Relaxed structures: amorphous Hf44Ta36Ti20 oxide

A learned potential made each cell by melting and quenching, and DFT then relaxed it at 0 K.

A cell of the glass, with its volume free (Hf14O70Ta12Ti6), relaxed in r2SCAN+rVV10:
102
Lattice="10.8058 0 0 0 10.8058 0 0 0 10.8058" pbc="T T T"
O 2.994 0.317 0.025
O 7.308 3.657 0.023
O 3.102 7.818 0.142
Hf 1.196 8.574 0.326
O 1.039 1.759 0.377
O 8.812 5.719 0.371
Ta 5.014 0.5 0.547
O 0.81 4.981 0.598
O 5.162 4.927 0.85
O 6.907 0.196 0.944
Ta 4.424 6.794 1.036
O 8.443 8.899 1.133
O 5.038 2.441 1.199
O 9.219 0.518 1.674
Ta 8.082 4.379 1.732
Ta 9.296 7.21 1.686
Ti 2.255 0.888 1.773
O 9.276 3.035 1.812
O 3.013 5.75 1.893
O 1.347 9.781 1.91
O 0.585 7.298 1.951
O 2.575 2.729 2.236
O 3.99 0.061 2.264
O 7.521 6.4 2.287
O 5.135 7.956 2.321
Hf 4.284 3.99 2.532
Hf 1.008 5.274 2.706
O 9.699 5.457 2.682
Ti 7.675 10.411 2.655
O 6.632 3.72 2.855
Hf 10.044 1.63 3.164
O 1.238 1.007 3.361
O 9.555 8.124 3.413
O 6.327 0.536 3.512
O 5.008 5.626 3.635
Hf 0.937 8.542 3.645
O 6.999 8.968 3.642
O 0.249 3.534 3.656
Hf 4.716 9.513 3.809
Hf 6.462 6.963 3.91
O 2.932 8.465 3.883
O 9.03 10.684 3.921
O 2.633 4.595 3.997
O 4.4 2.661 4.064
O 8.481 2.388 4.196
O 1.193 6.595 4.297
Hf 6.361 2.347 4.411
Hf 2.052 2.695 4.424
Hf 3.366 6.467 4.838
O 5.022 7.831 5.05
Ta 8.924 9.094 5.122
O 0.005 9.29 5.24
O 10.667 1.746 5.298
O 7.936 7.232 5.325
O 4.125 10.618 5.301
Hf 9.506 3.53 5.512
O 7.24 3.774 5.729
O 7.593 10.274 6.025
O 4.385 4.901 6.064
O 9.668 5.493 6.074
O 2.48 1.709 6.177
O 0.901 3.824 6.171
O 5.364 2.144 6.416
O 2.443 6.657 6.561
Ti 4.143 0.739 6.783
Ti 0.704 1.825 6.939
Hf 0.867 5.667 6.939
Ta 5.731 4.069 6.963
O 9.042 8.556 7.022
O 6.721 5.739 7.154
Ta 8.508 6.696 7.177
O 9.45 2.786 7.409
Ti 7.098 9.586 7.633
O 0.261 0.331 7.735
O 5.327 10.141 7.682
O 10.357 6.798 8.119
O 4.279 7.596 8.126
O 3.053 0.215 8.201
O 7.098 7.777 8.228
O 6.707 3.081 8.528
Ti 5.623 6.622 8.636
O 1.37 2.412 8.698
O 8.646 5.206 8.689
O 4.987 4.761 8.786
O 1.144 5.051 8.892
Hf 3.832 9.292 9.041
Ta 8.555 3.101 9.08
O 7.862 10.13 9.15
O 1.807 9.191 9.31
Hf 1.32 0.419 9.433
O 5.149 1.57 9.74
Ta 10.251 5.713 9.777
O 8.852 1.481 9.924
O 10.137 3.711 9.991
Ta 5.383 3.417 10.25
Ta 1.476 3.48 10.319
O 3.308 3.562 10.356
O 5.672 6.973 10.387
O 5.141 9.662 10.449
O 10.619 10.135 10.465
O 10.33 7.471 10.652
Ta 8.78 10.537 10.746

A cell of the glass, with its volume free (Hf14O67Ta10Ti7), relaxed in r2SCAN+rVV10:
98
Lattice="10.8498 0 0 0 10.8498 0 0 0 10.8498" pbc="T T T"
Hf 6.329 4.61 0.003
O 1.862 6.294 0.194
O 7.747 6.06 0.264
O 5.65 7.898 0.34
O 4.819 0.819 0.574
O 4.396 5.211 0.618
Hf 3.783 7.131 0.676
O 7.989 0.81 1.145
O 1.287 1.295 1.104
Ti 3.137 1.736 1.12
Ta 1.461 10.125 1.092
Ti 0.303 6.679 1.175
Hf 7.618 7.805 1.216
Ta 0.318 2.965 1.43
O 0.344 8.5 1.391
O 2.3 3.479 1.635
Hf 6.242 1.86 1.694
O 2.78 8.617 1.679
O 10.657 4.805 1.842
O 8.72 9.487 1.895
O 6.01 3.96 1.992
O 9.777 2.207 2.327
O 9.37 7.079 2.262
Hf 3.976 4.362 2.48
O 4.294 2.184 2.644
O 2.662 0.133 2.677
O 3.771 6.411 2.69
O 10.808 10.633 2.735
O 5.841 10.745 2.693
O 6.509 7.19 2.771
O 1.022 6.642 3.034
Hf 8.823 0.514 3.077
Ti 10.163 8.7 3.226
O 7.325 1.879 3.431
Hf 10.177 5.616 3.724
Hf 2.672 7.794 3.699
Ta 4.418 0.066 3.822
O 0.898 2.004 3.926
O 8.198 5.096 3.931
O 1.12 9.075 4.139
Ti 1.273 0.162 4.17
O 2.63 4.306 4.205
Ta 6.674 6.052 4.186
O 4.104 9.129 4.249
O 8.984 9.641 4.384
O 5.182 4.857 4.529
O 10.032 7.366 4.715
O 10.568 4.273 5.084
O 5.312 0.989 5.173
O 9.108 1.521 5.16
O 2.728 0.43 5.34
Ti 10.785 2.547 5.34
Hf 6.994 2 5.477
O 3.047 6.795 5.489
O 6.971 7.241 5.535
Ta 3.613 4.809 5.653
O 0.276 0.286 5.863
Hf 8.75 8.029 6.105
O 3.909 3.194 6.587
O 1.144 2.641 6.787
O 6.829 3.429 6.759
O 7.417 0.88 7.042
Ta 1.886 0.346 7.126
Hf 9.393 0.452 7.18
O 9.208 6.59 7.252
O 4.996 8.28 7.383
O 2.306 9.441 7.431
O 9.112 9.416 7.424
O 3.428 5.413 7.54
Hf 3.156 7.54 7.46
O 9.417 2.597 7.63
O 1.326 7.023 8.24
O 3.006 1.308 8.268
O 0.324 0.813 8.35
Hf 7.268 2.484 8.539
Ta 0.212 2.892 8.533
Ta 3.796 3.466 8.521
O 5.277 1.961 8.635
O 10.456 4.74 8.571
O 6.998 7.047 8.726
O 1.907 3.99 9.014
Hf 8.737 6.005 9.066
Ta 5.699 8.289 9.147
O 7.814 4.301 9.236
O 5.169 4.478 9.173
O 8.518 0.803 9.265
Ti 1.034 5.756 9.342
O 5.524 10.191 9.266
O 3.869 7.532 9.471
Ti 4.351 0.663 9.637
O 10.322 6.504 10.332
O 7.885 8.943 10.314
O 3.47 2.514 10.357
O 10.677 2.866 10.471
O 2.7 10.569 10.617
O 6.722 2.657 10.708
Ta 8.831 10.521 10.729
O 10.678 10.382 10.781

A cell of the glass, with its volume free (Hf14O70Ta12Ti6), relaxed in r2SCAN+rVV10:
102
Lattice="11.0238 0 0 0 11.0238 0 0 0 11.0238" pbc="T T T"
Ta 10.456 0.194 0.026
O 1.044 4.667 0.177
O 6.902 10.164 0.211
O 6.377 1.964 0.437
Ta 4.334 2.263 0.38
O 5.99 5.518 0.414
O 2.634 1.437 0.487
O 3.035 9.527 0.68
O 8.77 0.949 0.849
O 3.216 6.167 1.079
O 9.798 9.569 1.061
Hf 8.2 2.885 1.234
O 0.506 0.525 1.616
O 8.237 7.882 1.655
O 0.881 7.94 1.822
Hf 6.719 0.3 1.908
Hf 2.792 0.142 2.027
O 4.724 0.614 2.006
O 4.294 3.419 1.965
Hf 2.895 7.903 1.98
Ti 5.636 4.978 2.107
O 10.018 3.156 2.16
O 7.052 3.995 2.386
Ta 10.193 8.211 2.412
O 10.124 6.197 2.543
Ti 0.338 1.952 2.904
O 4.669 8.141 2.928
O 7.669 1.619 3.109
O 1.112 3.816 3.191
O 6.42 6.371 3.184
O 6.964 9.858 3.159
O 2.156 1.577 3.323
Ti 10.466 4.657 3.339
Ta 7.238 8.038 3.427
O 2.394 9.658 3.364
O 10.608 9.719 3.547
Hf 3.148 3.504 3.681
O 4.449 5.094 3.785
O 2.591 6.953 4.076
O 9.005 7.872 4.168
O 10.431 1.462 4.287
O 4.35 2.19 4.527
Hf 4.652 6.989 4.517
O 9.323 3.895 4.633
Ti 1.055 9.801 4.569
Hf 8.481 2.018 4.9
O 0.064 5.547 5.053
O 6.382 8.008 5.142
O 0.677 8.166 5.274
O 2.43 4.476 5.385
Ta 1.633 6.43 5.661
O 1.343 0.005 5.878
O 6.61 2.336 5.856
O 8.589 0.344 6.022
O 5.176 10.704 6.006
Ta 4.88 1.476 6.168
Hf 9.705 7.663 6.161
O 4.102 8.076 6.229
Hf 10.064 4.475 6.642
O 8.849 6.031 6.657
O 8.13 8.812 6.733
O 3.06 2.023 6.793
O 0.696 3.073 6.822
O 8.64 3.097 6.896
Hf 5.997 8.989 6.956
O 2.906 6.043 7.064
O 4.888 3.876 7.191
Ta 3.023 3.963 7.221
Ta 1.081 1.26 7.258
O 0.378 6.777 7.258
O 10.381 9.112 7.542
Ta 8.945 10.445 7.612
O 10.413 0.717 7.846
Ta 6.919 3.087 7.8
O 5.784 7.273 8.009
O 5.574 1.628 8.064
Hf 3.684 7.602 8.24
O 7.038 10.368 8.168
O 2.167 9.028 8.36
O 10.377 4.571 8.633
O 4.549 9.45 8.75
O 2.058 0.836 8.771
O 2.184 4.204 8.831
O 6.904 4.677 8.786
Hf 0.477 8.106 9.01
O 7.756 2.014 9.124
O 4.263 6.148 9.567
Ti 6.103 6.1 9.642
Hf 6.501 0.528 9.681
O 1.918 6.857 9.668
Hf 2.962 10.379 9.731
O 9.032 10.356 9.72
O 7.094 7.601 10.148
O 9.821 7.766 10.099
O 4.573 0.646 10.186
O 0.679 10.002 10.211
O 10.836 1.946 10.302
Ta 10.692 3.843 10.26
O 3.972 3.738 10.431
Ti 2.703 5.345 10.497
Ta 8.361 8.717 10.842
O 9.018 4.171 10.985

A cell of the glass, with its volume free (Hf14O70Ta12Ti6), relaxed in r2SCAN+rVV10:
102
Lattice="10.933 0 0 0 10.933 0 0 0 10.933" pbc="T T T"
O 7.806 0.534 0.071
O 4.104 7.439 0.213
Ta 9.02 6.042 0.301
O 2.306 9.13 0.619
O 6.254 2.625 0.771
Ti 3.086 6.035 0.751
Hf 0.392 8.331 0.892
Hf 6.156 4.538 1.041
O 10.303 10.025 0.987
O 8.639 4.257 1.066
O 7.29 6.381 1.149
O 5.368 9.899 1.118
O 10.36 1.832 1.298
O 4.222 4.818 1.31
O 10.363 6.531 1.575
Hf 6.94 8.373 1.832
Hf 6.9 1.11 1.908
Ta 3.73 8.894 1.988
O 0.644 4.011 2.056
Ta 9.778 3.273 2.341
O 2.663 7.034 2.255
O 3.512 10.798 2.429
O 5.239 7.868 2.666
O 7.548 10.193 2.652
O 8.298 2.097 2.824
O 0.468 8.474 2.912
O 6.147 4.587 3.05
O 8.49 7.904 3.092
O 2.917 2.611 3.153
O 5.611 1.317 3.522
O 9.213 4.97 3.597
Hf 10.204 6.891 3.649
Ta 1.588 3.89 3.767
O 2.981 8.836 3.801
Ta 3.587 1.021 3.87
O 1.104 5.769 3.907
O 3.398 5.027 4.029
O 10.719 2.801 4.059
Ti 2.743 6.907 4.206
Hf 8.575 9.688 4.338
O 10.265 10.92 4.443
Ta 5.286 5.05 4.597
Hf 0.997 9.621 4.61
O 2.033 0.389 4.697
O 10.095 8.46 5.03
O 7.951 3.064 5.217
O 4.532 6.876 5.194
O 7.928 0.447 5.339
O 7.007 5.853 5.336
O 7.079 8.722 5.36
Hf 6.344 1.735 5.455
O 5.261 3.487 5.509
Ta 8.663 4.831 5.462
O 1.681 7.618 5.469
Hf 9.655 1.664 5.559
O 1.809 3.33 5.566
O 10.054 6.166 5.642
O 4.432 0.809 5.681
O 10.07 3.63 6.447
Ta 5.848 7.835 6.367
O 0.695 9.544 6.625
Hf 0.104 7.546 6.806
O 4.792 9.274 6.804
O 0.159 1.249 6.987
Hf 1.764 2.552 7.328
O 6.059 1.457 7.44
O 5.451 5.651 7.388
O 8.591 1.938 7.496
O 8.454 5.087 7.473
Hf 4.506 0.15 7.707
O 9.394 8.032 7.746
O 3.405 3.658 7.805
O 2.594 0.736 7.905
O 0.88 6.093 7.979
O 6.823 7.643 7.988
Ta 9.462 3.495 8.325
Hf 0.636 10.643 8.305
Ti 6.967 5.512 8.54
O 3.386 6.936 8.554
O 0.565 3.501 8.653
Ta 4.046 5.162 8.682
O 7.12 10.187 8.74
O 1.374 8.889 9.037
O 7.466 3.687 9.106
Ta 8.349 8.652 9.142
Hf 7.299 1.566 9.155
O 9.674 10.238 9.172
O 4.253 9.548 9.321
Ti 0.919 5.292 9.509
O 5.378 0.83 9.684
O 7.965 6.537 9.655
Ti 2.91 8.302 9.741
O 9.3 2.158 9.761
O 10.022 4.989 9.896
O 5.527 5.079 9.901
O 0.726 0.769 10.012
O 2.703 4.793 10.096
Ti 5.812 10.067 10.239
O 9.675 7.883 10.57
O 1.427 6.776 10.698
O 7.145 8.729 10.767
Ta 9.999 0.6 10.851

A cell of the glass, with its volume free (Hf14O70Ta12Ti6), relaxed in r2SCAN+rVV10:
102
Lattice="10.9249 0 0 0 10.9249 0 0 0 10.9249" pbc="T T T"
Ti 7.778 10.688 0.021
O 5.878 0.261 0.205
O 9.407 9.689 0.295
O 2.527 6.927 0.417
Hf 1.08 1.501 0.669
O 1.839 3.406 0.775
O 6.234 6.242 1.01
O 3.09 1.249 1.108
Ta 9.821 7.781 1.12
O 7.058 9.115 1.071
Ti 5.386 9.512 1.118
O 10.17 2.702 1.175
O 3.902 4.925 1.351
O 0.059 6.178 1.351
Ta 3.789 2.999 1.611
O 2.052 9.727 1.579
O 8.273 0.604 2.123
O 5.413 2.383 2.199
O 4.515 8.106 2.17
O 0.177 0.672 2.329
Ta 4.909 6.228 2.259
O 8.732 6.876 2.28
O 10.674 8.782 2.505
O 5.126 10.532 2.719
Ta 9.588 1.902 2.819
O 7.843 2.821 3.08
Hf 6.559 1.026 3.153
Ta 1.137 9.922 3.2
Hf 10.089 5.664 3.3
O 3.198 3.314 3.425
O 5.982 5.321 3.616
O 10.33 3.529 3.713
O 2.224 0.546 3.811
O 1.075 5.47 4.006
O 3.71 5.994 4.009
O 2.513 8.838 4.048
Ti 4.195 9.438 3.986
O 8.46 5.138 4.272
Ta 7.097 3.939 4.516
O 7.312 10.458 4.585
O 9.691 1.305 4.71
Ta 2.487 4.583 4.67
O 10.091 7.109 4.732
O 5.344 8.199 4.654
O 6.283 2.024 4.875
O 0.138 9.78 5.018
O 4.296 10.792 5.302
O 1.558 2.919 5.413
Ta 2.681 1.243 5.504
Hf 5.074 6.28 5.61
Ti 8.683 0.069 5.707
Ti 6.997 8.685 5.698
Hf 10.339 3.15 5.855
O 8.28 3.396 6.023
O 6.972 6.99 6.04
Ta 10.643 8.229 6.023
O 6.011 4.534 6.11
O 4.074 2.199 6.234
O 8.8 9.215 6.265
O 3.224 5.158 6.361
O 1.367 7.479 6.479
Hf 5.645 0.867 6.704
O 10.753 4.852 6.761
O 2.022 0.201 6.88
O 7.712 0.859 6.915
O 6.061 9.546 6.946
O 10.866 1.817 7.222
O 4.4 7.28 7.195
Hf 7.175 3.906 7.732
Hf 2.517 6.544 7.817
O 9.932 7.64 7.869
O 5.764 2.471 8.079
O 7.992 5.708 8.279
O 4.647 0.02 8.366
Ta 1.068 0.935 8.444
Hf 10.037 5.542 8.449
O 10.8 10.247 8.433
O 9.049 3.412 8.457
Hf 4.806 8.849 8.49
O 2.829 8.316 8.794
O 2.757 1.993 8.857
Ti 4.307 3.603 8.985
O 5.71 4.827 9.031
O 0.954 6.264 9.051
O 3.01 4.882 9.229
Ta 9.658 9.005 9.291
O 7.973 9.891 9.254
O 5.984 7.769 9.556
O 0.062 1.818 9.884
O 1.901 0.012 10.129
Hf 3.978 0.739 10.121
O 10.616 4.521 10.147
Hf 7.028 6.182 10.067
Ta 9.212 3.089 10.348
O 8.86 7.233 10.301
O 8.282 1.445 10.447
O 0.247 8.353 10.447
O 4.143 9.551 10.548
O 4.528 2.789 10.58
Hf 2.189 8.735 10.734
O 7.91 4.323 10.759
Hf 1.508 5.306 10.826

A cell of the glass, with its volume free (Hf14O67Ta10Ti7), relaxed in r2SCAN+rVV10:
98
Lattice="10.6256 0 0 0 10.6256 0 0 0 10.6256" pbc="T T T"
Ti 1.881 7.59 0.008
O 4.604 0.686 0.214
O 8.426 7.605 0.378
O 0.034 4.594 0.471
O 2.506 5.672 0.535
O 2.113 0.118 0.761
Ti 7.859 0.718 0.845
O 5.498 8.945 0.8
O 8.706 2.298 0.921
O 0.419 7.115 1.225
O 5.302 4.173 1.279
Hf 8.81 4.201 1.33
Ta 9.895 8.757 1.268
Ta 3.778 9.873 1.364
Hf 2.103 2.063 1.49
O 2.823 8.183 1.746
O 8.111 9.671 1.886
Hf 6.917 7.9 2.032
Ta 1.115 5.405 2.13
O 6.673 1.154 2.278
O 7.562 5.869 2.32
O 3.623 1.057 2.503
O 2.088 3.841 2.462
O 5.213 6.849 2.516
O 0.509 1.813 2.712
O 10.42 9.806 2.818
O 10.028 4.972 2.91
O 9.145 7.643 2.908
Hf 5.861 4.865 2.959
O 7.745 3.606 3.164
O 4.138 9.397 3.338
O 1.727 6.508 3.499
Hf 3.559 7.319 3.518
O 3.949 5.179 3.72
Ta 6.995 1.996 3.919
O 6.917 8.625 3.858
O 5.396 3.128 4.048
Ti 0.141 0.817 4.081
Hf 8.779 9.232 4.148
Hf 8.689 5.938 4.178
Ta 3.788 0.492 4.342
O 1.86 0.018 4.43
O 8.629 0.761 4.353
O 5.69 0.614 4.819
O 6.704 5.925 4.876
O 3.185 2.148 5.097
Ta 3.71 3.956 5.135
O 4.031 6.974 5.545
O 9.018 7.545 5.46
O 0.06 1.849 5.585
O 9.239 4.694 5.623
O 10.39 9.69 5.626
O 7.306 2.518 5.839
O 2.315 4.768 5.98
O 3.729 10.123 6.069
O 1.753 8.084 6.183
Ti 1.797 9.847 6.233
O 5.012 4.502 6.413
Ta 5.75 6.713 6.361
O 6.283 8.461 6.436
Hf 9.052 1.707 6.673
Ti 10.315 8.044 6.705
Hf 5.761 10.433 6.726
O 0.385 6.292 6.89
O 7.756 0.094 7.106
Ti 9.843 4.836 7.323
Hf 2.493 6.352 7.255
O 5.404 1.731 7.49
Hf 6.489 3.536 7.496
O 8.485 3.346 7.84
O 6.698 5.743 7.805
O 1.356 10 7.911
O 0.487 3.779 8.031
O 4.371 7.281 8.003
O 9.476 8.697 8.148
O 9.8 0.825 8.373
O 9.166 6.064 8.548
O 4.949 10.149 8.554
O 3.041 4.875 8.664
O 2.671 1.318 8.753
Ti 8.465 10.142 8.814
O 1.665 7.026 8.982
O 7.005 8.467 9.038
O 5.399 3.412 9.243
Ta 4.387 1.603 9.255
Ta 5.082 8.398 9.425
Ta 7.683 6.539 9.524
Hf 0.852 0.304 9.611
Hf 1.445 3.994 9.715
O 7.185 0.542 9.809
O 3.346 8.831 10.148
O 5.64 6.558 10.181
Hf 4.391 4.856 10.329
O 0.844 2.168 10.466
O 7.734 4.923 10.457
O 0.654 9.015 10.488
O 3.208 3.076 10.575
O 9.432 10.354 10.603
